Relaxed structures from a DFT study of Co on Rh's site at the top of the slip by 1/6[11-2] on (111) in Rh (Fm-3m)

They can include metastable forms and reference structures, such as a clean host or a free molecule. Learned potentials proposed many of the starting structures, and made any amorphous part.

A guest at one site (CoRh119, net moment 3.2 μB), relaxed in r2SCAN with the slip held:
120
Lattice="8.0634 -4.6554 0 0 9.3109 0 -0.5913 1.2104 22.0072" pbc="T T T"
Rh 5.376 -1.549 1.071
Rh 1.355 0.782 1.084
Rh 4.021 0.782 1.083
Rh 6.718 0.774 1.071
Rh 0.003 3.102 1.072
Rh 2.688 3.092 1.083
Rh 5.372 3.102 1.072
Rh 1.346 5.431 1.071
Rh 4.029 5.43 1.071
Rh 6.721 5.43 1.071
Rh -0.001 7.762 1.071
Rh 2.688 7.763 1.072
Rh 4.02 -0.755 3.262
Rh 6.72 -0.776 3.262
Rh 0.022 1.552 3.261
Co 2.688 1.553 3.262
Rh 5.354 1.552 3.262
Rh 1.356 3.859 3.261
Rh 4.021 3.86 3.262
Rh 6.72 3.879 3.262
Rh 0 6.207 3.262
Rh 2.688 6.207 3.261
Rh 5.375 6.207 3.262
Rh 1.355 8.555 3.262
Rh 2.688 0.011 5.442
Rh 1.355 2.322 5.441
Rh 4.02 2.321 5.441
Rh 6.722 -2.326 5.453
Rh 5.372 0.002 5.452
Rh 6.718 2.329 5.453
Rh -0.001 4.653 5.453
Rh 2.688 4.652 5.452
Rh 5.376 4.653 5.453
Rh 1.346 6.985 5.453
Rh 4.03 6.984 5.453
Rh 0.003 9.313 5.452
Rh 5.373 -1.551 7.645
Rh 1.346 0.778 7.644
Rh 4.03 0.776 7.644
Rh 6.717 0.778 7.646
Rh 2.687 3.101 7.643
Rh 5.379 3.105 7.65
Rh 1.343 5.429 7.645
Rh 4.032 5.428 7.645
Rh 6.722 5.434 7.646
Rh 0.003 7.76 7.645
Rh -0.002 3.104 7.65
Rh 2.687 7.757 7.651
Rh 4.033 -0.775 9.832
Rh 6.722 -0.777 9.827
Rh 0 1.551 9.832
Rh 2.688 1.552 9.828
Rh 5.374 1.551 9.832
Rh 1.345 3.88 9.831
Rh 4.03 3.879 9.832
Rh 6.717 3.879 9.826
Rh 0 6.207 9.831
Rh 2.688 6.209 9.827
Rh 5.375 6.207 9.831
Rh 1.343 8.536 9.833
Rh 4.784 -1.893 12.112
Rh 7.472 -1.893 12.112
Rh 0.752 0.435 12.113
Rh 3.44 0.435 12.112
Rh 6.129 0.434 12.112
Rh 2.097 2.762 12.111
Rh 4.785 2.762 12.112
Rh 7.472 2.762 12.111
Rh 0.752 5.09 12.112
Rh 3.441 5.091 12.111
Rh 6.128 5.089 12.112
Rh 2.096 7.418 12.113
Rh 7.472 -3.445 14.297
Rh 3.44 -1.117 14.297
Rh 6.129 -1.117 14.297
Rh 2.097 1.211 14.296
Rh 4.784 1.211 14.297
Rh 7.472 1.21 14.297
Rh 0.753 3.538 14.296
Rh 3.44 3.538 14.296
Rh 6.129 3.538 14.297
Rh 2.097 5.865 14.296
Rh 4.785 5.866 14.298
Rh 0.753 8.193 14.298
Rh 6.129 -2.669 16.49
Rh 2.096 -0.343 16.49
Rh 4.785 -0.341 16.49
Rh 7.471 -0.341 16.49
Rh 0.753 1.986 16.49
Rh 3.44 1.987 16.489
Rh 6.128 1.986 16.49
Rh 2.097 4.314 16.49
Rh 4.785 4.314 16.491
Rh 7.472 4.314 16.49
Rh 0.753 6.642 16.49
Rh 3.44 6.642 16.489
Rh 4.784 -1.893 18.686
Rh 7.472 -1.893 18.685
Rh 0.753 0.434 18.685
Rh 3.44 0.434 18.685
Rh 6.127 0.436 18.69
Rh 2.097 2.762 18.688
Rh 4.784 2.763 18.685
Rh 7.472 2.762 18.686
Rh 0.752 5.089 18.685
Rh 3.441 5.09 18.685
Rh 6.13 5.091 18.69
Rh 2.097 7.416 18.69
Rh 7.47 -3.446 20.878
Rh 3.441 -1.114 20.883
Rh 6.13 -1.12 20.883
Rh 2.097 1.213 20.884
Rh 4.786 1.21 20.878
Rh 7.475 1.21 20.883
Rh 0.754 3.537 20.884
Rh 3.439 3.537 20.884
Rh 6.126 3.536 20.883
Rh 2.097 5.868 20.878
Rh 4.781 5.865 20.883
Rh 0.752 8.197 20.883

A guest at one site (CoRh119, net moment 3.8 μB), relaxed in r2SCAN with the slip held:
120
Lattice="8.0634 -4.6554 0 0 9.3109 0 -0.5913 1.2104 22.0072" pbc="T T T"
Rh 5.376 -1.552 1.068
Rh 1.344 0.776 1.067
Rh 4.031 0.776 1.068
Rh 6.719 0.776 1.068
Rh -0.001 3.105 1.068
Rh 2.688 3.103 1.068
Rh 5.377 3.104 1.07
Rh 1.344 5.432 1.068
Rh 4.031 5.431 1.067
Rh 6.72 5.431 1.067
Rh 0 7.759 1.067
Rh 2.688 7.758 1.069
Rh 4.032 -0.777 3.263
Rh 6.717 -0.775 3.269
Rh 0 1.554 3.26
Rh 2.688 1.552 3.268
Rh 5.375 1.552 3.263
Rh 1.344 3.879 3.263
Rh 4.032 3.879 3.263
Rh 6.721 3.88 3.268
Rh -0.001 6.207 3.263
Rh 2.688 6.205 3.269
Rh 5.376 6.207 3.263
Rh 1.345 8.534 3.26
Rh -0.007 9.307 5.445
Rh 6.721 -2.33 5.462
Rh 2.689 0.001 5.462
Rh 5.377 0.001 5.46
Rh 1.346 2.327 5.462
Rh 4.032 2.327 5.464
Rh 6.717 2.325 5.464
Rh 0.002 4.657 5.462
Rh 2.69 4.656 5.46
Rh 5.373 4.655 5.464
Rh 1.343 6.986 5.461
Rh 4.034 6.985 5.462
Rh 1.351 0.78 7.646
Rh 5.379 -1.55 7.655
Rh 4.015 0.779 7.672
Rh 6.719 0.777 7.658
Rh 0.002 3.105 7.652
Rh 2.681 3.089 7.671
Rh 5.372 3.101 7.66
Rh 1.347 5.434 7.654
Rh 4.032 5.43 7.658
Rh 6.727 5.429 7.653
Rh 0.002 7.766 7.653
Rh 2.69 7.761 7.652
Rh 4.024 -0.783 9.823
Rh 6.716 -0.778 9.834
Rh 5.348 1.546 9.842
Rh 0.033 1.56 9.826
Rh 1.334 3.877 9.822
Rh 4.013 3.859 9.841
Rh 6.722 3.881 9.842
Rh -0.009 6.223 9.837
Rh 2.684 6.206 9.833
Rh 5.385 6.191 9.837
Rh 1.367 8.559 9.827
Co 2.699 1.559 9.855
Rh 4.783 -1.891 12.107
Rh 7.47 -1.893 12.108
Rh 0.754 0.436 12.102
Rh 3.439 0.441 12.082
Rh 6.129 0.434 12.111
Rh 2.102 2.758 12.082
Rh 4.784 2.762 12.116
Rh 7.47 2.763 12.118
Rh 0.754 5.088 12.107
Rh 3.44 5.091 12.11
Rh 6.128 5.088 12.118
Rh 2.095 7.416 12.109
Rh 7.474 -3.444 14.293
Rh 3.44 -1.115 14.291
Rh 6.128 -1.118 14.293
Rh 2.097 1.211 14.282
Rh 4.783 1.21 14.293
Rh 7.471 1.21 14.294
Rh 0.755 3.537 14.291
Rh 3.438 3.536 14.293
Rh 6.129 3.538 14.297
Rh 2.096 5.866 14.293
Rh 4.784 5.866 14.294
Rh 0.754 8.195 14.293
Rh 6.128 -2.669 16.486
Rh 2.096 -0.341 16.484
Rh 4.784 -0.341 16.485
Rh 7.474 -0.343 16.483
Rh 0.754 1.986 16.485
Rh 3.439 1.986 16.484
Rh 6.128 1.986 16.487
Rh 2.096 4.313 16.485
Rh 4.784 4.314 16.487
Rh 7.472 4.314 16.487
Rh 0.753 6.641 16.486
Rh 3.44 6.644 16.483
Rh 4.784 -1.893 18.682
Rh 7.473 -1.893 18.681
Rh 0.753 0.434 18.683
Rh 3.441 0.434 18.682
Rh 6.129 0.434 18.683
Rh 2.097 2.762 18.682
Rh 4.784 2.762 18.682
Rh 7.471 2.762 18.682
Rh 0.753 5.09 18.682
Rh 3.44 5.091 18.682
Rh 6.127 5.09 18.683
Rh 2.097 7.419 18.683
Rh 7.472 -3.445 20.879
Rh 3.441 -1.118 20.879
Rh 6.129 -1.117 20.879
Rh 2.097 1.211 20.878
Rh 4.784 1.211 20.88
Rh 7.472 1.211 20.879
Rh 0.753 3.538 20.878
Rh 3.439 3.537 20.878
Rh 6.128 3.538 20.879
Rh 2.097 5.866 20.879
Rh 4.784 5.866 20.88
Rh 0.753 8.193 20.88

A guest at one site (CoRh119, net moment 4 μB), relaxed in r2SCAN with the slip held:
120
Lattice="8.0634 -4.6554 0 0 9.3109 0 -0.5913 1.2104 22.0072" pbc="T T T"
Rh 5.373 -1.551 1.073
Rh 1.344 0.776 1.071
Rh 4.032 0.777 1.068
Rh 6.72 0.776 1.069
Rh 0 3.103 1.067
Rh 2.688 3.103 1.068
Rh 5.378 3.105 1.074
Rh 1.344 5.43 1.072
Rh 4.032 5.431 1.068
Rh 6.719 5.432 1.067
Rh 0 7.758 1.067
Rh 2.687 7.758 1.068
Rh 4.033 -0.776 3.262
Rh 6.723 -0.777 3.266
Rh 5.373 1.55 3.266
Rh 0.002 1.551 3.267
Rh 2.686 1.55 3.267
Rh 1.345 3.882 3.261
Rh 4.029 3.879 3.266
Rh 6.717 3.878 3.259
Rh -0.001 6.21 3.266
Rh 2.689 6.21 3.266
Rh 5.378 6.205 3.266
Rh 1.344 8.537 3.266
Rh 6.722 -2.329 5.463
Rh 2.676 0.007 5.476
Rh 5.375 -0.002 5.462
Rh 1.344 2.316 5.474
Rh 4.029 2.326 5.464
Rh 6.719 2.329 5.463
Rh 0.002 4.655 5.462
Rh 2.686 4.655 5.462
Rh 5.377 4.654 5.463
Rh 1.344 6.986 5.463
Rh 4.033 6.986 5.463
Rh 0.009 9.315 5.47
Rh 0.012 3.084 7.649
Rh 6.744 5.431 7.649
Rh 5.375 -1.552 7.651
Co 1.347 0.778 7.657
Rh 4.006 0.776 7.651
Rh 6.72 0.776 7.65
Rh 2.674 3.081 7.651
Rh 5.376 3.104 7.65
Rh 1.343 5.431 7.651
Rh 4.031 5.431 7.65
Rh 0.013 7.781 7.651
Rh 2.676 7.78 7.65
Rh 4.03 -0.776 9.829
Rh 6.716 -0.779 9.827
Rh 0.013 1.543 9.812
Rh 2.679 1.547 9.815
Rh 5.375 1.555 9.83
Rh 1.342 3.878 9.829
Rh 4.034 3.877 9.83
Rh 6.722 3.881 9.829
Rh 0.002 6.208 9.831
Rh 2.684 6.207 9.828
Rh 5.378 6.209 9.83
Rh 1.343 8.55 9.813
Rh 4.783 -1.893 12.11
Rh 7.473 -1.894 12.108
Rh 0.755 0.437 12.102
Rh 3.44 0.435 12.109
Rh 6.127 0.435 12.11
Rh 2.097 2.762 12.109
Rh 4.782 2.761 12.113
Rh 7.473 2.763 12.109
Rh 0.753 5.089 12.11
Rh 3.441 5.088 12.11
Rh 6.129 5.09 12.109
Rh 2.097 7.417 12.108
Rh 7.472 -3.446 14.293
Rh 3.44 -1.117 14.295
Rh 6.129 -1.117 14.291
Rh 2.096 1.21 14.293
Rh 4.784 1.21 14.295
Rh 7.472 1.21 14.294
Rh 0.752 3.538 14.294
Rh 3.441 3.538 14.296
Rh 6.129 3.539 14.295
Rh 2.097 5.867 14.292
Rh 4.784 5.865 14.294
Rh 0.752 8.193 14.292
Rh 6.128 -2.669 16.486
Rh 2.097 -0.341 16.487
Rh 4.785 -0.342 16.487
Rh 7.473 -0.342 16.485
Rh 0.753 1.986 16.486
Rh 3.441 1.987 16.486
Rh 6.128 1.986 16.488
Rh 2.096 4.314 16.486
Rh 4.784 4.314 16.488
Rh 7.472 4.314 16.487
Rh 0.753 6.642 16.487
Rh 3.44 6.642 16.486
Rh 4.785 -1.893 18.684
Rh 7.472 -1.893 18.683
Rh 0.752 0.435 18.683
Rh 3.44 0.435 18.685
Rh 6.128 0.434 18.685
Rh 2.096 2.762 18.683
Rh 4.784 2.762 18.685
Rh 7.472 2.762 18.684
Rh 0.753 5.09 18.684
Rh 3.441 5.09 18.685
Rh 6.128 5.09 18.684
Rh 2.097 7.418 18.684
Rh 7.473 -3.445 20.88
Rh 3.44 -1.117 20.88
Rh 6.127 -1.117 20.881
Rh 2.096 1.211 20.881
Rh 4.784 1.21 20.881
Rh 7.472 1.21 20.88
Rh 0.753 3.538 20.88
Rh 3.441 3.538 20.882
Rh 6.128 3.538 20.88
Rh 2.096 5.866 20.88
Rh 4.785 5.866 20.88
Rh 0.753 8.192 20.881

A guest at one site (CoRh119, net moment 3.4 μB), relaxed in r2SCAN with the slip held:
120
Lattice="8.0634 -4.6554 0 0 9.3109 0 -0.5913 1.2104 22.0072" pbc="T T T"
Rh 5.378 -1.554 1.07
Rh 1.344 0.778 1.071
Rh 4.033 0.775 1.066
Rh 6.723 0.775 1.071
Rh 0.001 3.103 1.071
Rh 2.686 3.102 1.072
Rh 5.374 3.102 1.07
Rh 1.344 5.433 1.065
Rh 4.029 5.431 1.071
Rh 6.718 5.43 1.066
Rh -0.001 7.762 1.071
Rh 2.689 7.762 1.071
Rh 4.032 -0.773 3.267
Rh 6.723 -0.778 3.267
Rh 0.01 1.558 3.278
Rh 2.677 1.558 3.278
Rh 5.374 1.55 3.267
Rh 1.344 3.868 3.277
Rh 4.029 3.877 3.267
Rh 6.719 3.882 3.266
Rh 0.002 6.207 3.266
Rh 2.686 6.206 3.266
Rh 5.377 6.206 3.266
Rh 1.344 8.538 3.267
Rh 6.743 -2.328 5.457
Rh 2.677 0.02 5.457
Rh 5.376 0 5.458
Co 1.342 2.327 5.456
Rh 4.008 2.328 5.458
Rh 6.72 2.328 5.458
Rh 0.012 4.636 5.456
Rh 2.676 4.635 5.457
Rh 5.375 4.655 5.457
Rh 1.344 6.983 5.458
Rh 4.032 6.983 5.458
Rh 0.012 9.331 5.457
Rh 5.378 -1.55 7.645
Rh 1.344 0.789 7.633
Rh 4.029 0.777 7.644
Rh 6.72 0.773 7.645
Rh 0.012 3.096 7.632
Rh 2.676 3.097 7.631
Rh 5.373 3.105 7.645
Rh 1.344 5.428 7.644
Rh 4.032 5.428 7.645
Rh 6.723 5.433 7.644
Rh 0.002 7.76 7.645
Rh 2.686 7.76 7.645
Rh 4.03 -0.775 9.829
Rh 6.722 -0.773 9.835
Rh -0.002 1.551 9.829
Rh 2.686 1.553 9.828
Rh 5.374 1.555 9.83
Rh 1.343 3.877 9.827
Rh 4.029 3.878 9.835
Rh 6.72 3.88 9.829
Rh 0 6.206 9.829
Rh 2.689 6.205 9.83
Rh 5.376 6.208 9.829
Rh 1.348 8.536 9.835
Rh 4.785 -1.894 12.11
Rh 7.473 -1.893 12.112
Rh 0.753 0.435 12.112
Rh 3.441 0.434 12.112
Rh 6.128 0.432 12.107
Rh 2.096 2.762 12.109
Rh 4.785 2.762 12.112
Rh 7.472 2.763 12.111
Rh 0.753 5.09 12.111
Rh 3.44 5.09 12.112
Rh 6.128 5.09 12.11
Rh 2.094 7.419 12.107
Rh 7.471 -3.445 14.296
Rh 3.44 -1.118 14.294
Rh 6.128 -1.117 14.296
Rh 2.097 1.211 14.296
Rh 4.784 1.211 14.296
Rh 7.472 1.21 14.294
Rh 0.753 3.538 14.295
Rh 3.441 3.538 14.296
Rh 6.128 3.538 14.296
Rh 2.097 5.866 14.295
Rh 4.784 5.866 14.296
Rh 0.753 8.194 14.297
Rh 6.128 -2.669 16.489
Rh 2.097 -0.341 16.489
Rh 4.784 -0.341 16.489
Rh 7.473 -0.341 16.487
Rh 0.753 1.987 16.488
Rh 3.44 1.987 16.489
Rh 6.128 1.986 16.488
Rh 2.096 4.314 16.488
Rh 4.784 4.314 16.489
Rh 7.472 4.314 16.489
Rh 0.753 6.642 16.488
Rh 3.44 6.642 16.488
Rh 4.784 -1.893 18.685
Rh 7.472 -1.893 18.685
Rh 0.753 0.434 18.686
Rh 3.44 0.435 18.686
Rh 6.127 0.435 18.686
Rh 2.096 2.763 18.685
Rh 4.784 2.762 18.685
Rh 7.472 2.762 18.685
Rh 0.753 5.09 18.686
Rh 3.441 5.09 18.687
Rh 6.128 5.09 18.685
Rh 2.096 7.418 18.685
Rh 7.472 -3.445 20.88
Rh 3.44 -1.117 20.881
Rh 6.128 -1.117 20.88
Rh 2.096 1.21 20.88
Rh 4.783 1.212 20.885
Rh 7.472 1.21 20.88
Rh 0.753 3.538 20.884
Rh 3.44 3.539 20.88
Rh 6.128 3.538 20.881
Rh 2.097 5.865 20.88
Rh 4.786 5.867 20.885
Rh 0.753 8.192 20.885

A guest at one site (CoRh119, net moment 3.4 μB), relaxed in r2SCAN with the slip held:
120
Lattice="8.0634 -4.6554 0 0 9.3109 0 -0.5913 1.2104 22.0072" pbc="T T T"
Rh 5.376 -1.551 1.067
Co 1.344 0.775 1.067
Rh 4.009 0.776 1.067
Rh 6.72 0.776 1.066
Rh 0.011 3.084 1.066
Rh 2.676 3.083 1.067
Rh 5.376 3.104 1.067
Rh 1.344 5.432 1.066
Rh 4.032 5.431 1.067
Rh 6.742 5.431 1.066
Rh 0.011 7.779 1.067
Rh 2.677 7.779 1.068
Rh 0.011 1.546 3.245
Rh 2.678 1.546 3.246
Rh 1.344 8.547 3.245
Rh 4.028 -0.774 3.257
Rh 6.719 -0.779 3.257
Rh 5.374 1.553 3.258
Rh 1.343 3.876 3.256
Rh 4.032 3.877 3.257
Rh 6.723 3.881 3.257
Rh 0.002 6.208 3.257
Rh 2.686 6.208 3.257
Rh 5.377 6.209 3.257
Rh 6.718 -2.327 5.458
Rh 2.687 0.001 5.453
Rh 5.374 0.002 5.454
Rh 1.344 2.326 5.453
Rh 4.033 2.329 5.459
Rh 6.722 2.328 5.454
Rh -0.001 4.653 5.453
Rh 2.689 4.652 5.454
Rh 5.378 4.658 5.454
Rh 1.344 6.981 5.458
Rh 4.029 6.984 5.454
Rh 0.002 9.312 5.452
Rh 5.377 -1.553 7.643
Rh 1.344 0.776 7.644
Rh 4.032 0.775 7.649
Rh 6.72 0.776 7.648
Rh 0.001 3.104 7.648
Rh 2.688 3.104 7.649
Rh 5.374 3.102 7.643
Rh 1.344 5.433 7.644
Rh 4.032 5.431 7.647
Rh 6.719 5.431 7.648
Rh -0.001 7.759 7.648
Rh 2.688 7.76 7.648
Rh 4.032 -0.777 9.831
Rh 6.72 -0.776 9.831
Rh 0.001 1.552 9.831
Rh 2.687 1.551 9.831
Rh 5.375 1.552 9.832
Rh 1.343 3.88 9.83
Rh 4.032 3.879 9.833
Rh 6.719 3.88 9.83
Rh 0.001 6.207 9.832
Rh 2.688 6.208 9.832
Rh 5.376 6.208 9.832
Rh 1.344 8.535 9.831
Rh 4.784 -1.893 12.113
Rh 7.472 -1.894 12.112
Rh 0.752 0.435 12.112
Rh 3.44 0.435 12.114
Rh 6.129 0.434 12.113
Rh 2.097 2.762 12.113
Rh 4.784 2.762 12.114
Rh 7.472 2.762 12.113
Rh 0.752 5.09 12.113
Rh 3.44 5.09 12.113
Rh 6.128 5.09 12.113
Rh 2.097 7.418 12.113
Rh 7.472 -3.445 14.298
Rh 3.44 -1.117 14.298
Rh 6.126 -1.117 14.299
Rh 2.096 1.211 14.298
Rh 4.784 1.21 14.298
Rh 7.472 1.21 14.298
Rh 0.753 3.538 14.298
Rh 3.442 3.539 14.3
Rh 6.128 3.538 14.298
Rh 2.096 5.866 14.298
Rh 4.784 5.866 14.298
Rh 0.753 8.192 14.299
Rh 6.129 -2.669 16.489
Rh 2.096 -0.342 16.489
Rh 4.783 -0.34 16.494
Rh 7.472 -0.342 16.489
Rh 0.753 1.986 16.493
Rh 3.44 1.987 16.489
Rh 6.128 1.986 16.49
Rh 2.097 4.314 16.489
Rh 4.786 4.315 16.494
Rh 7.473 4.314 16.489
Rh 0.753 6.64 16.494
Rh 3.44 6.642 16.49
Rh 4.787 -1.896 18.688
Rh 7.473 -1.894 18.689
Rh 0.753 0.437 18.689
Rh 3.442 0.434 18.683
Rh 6.131 0.434 18.688
Rh 2.095 2.761 18.689
Rh 4.782 2.76 18.688
Rh 7.471 2.765 18.688
Rh 0.753 5.092 18.683
Rh 3.438 5.089 18.688
Rh 6.126 5.089 18.682
Rh 2.097 7.421 18.688
Rh 7.483 -3.439 20.895
Rh 3.441 -1.115 20.884
Rh 6.132 -1.119 20.885
Rh 2.086 1.217 20.896
Rh 4.782 1.209 20.884
Rh 7.474 1.21 20.883
Rh 0.753 3.526 20.896
Rh 3.437 3.536 20.885
Rh 6.128 3.541 20.883
Rh 2.094 5.864 20.884
Rh 4.786 5.864 20.883
Rh 0.753 8.197 20.885
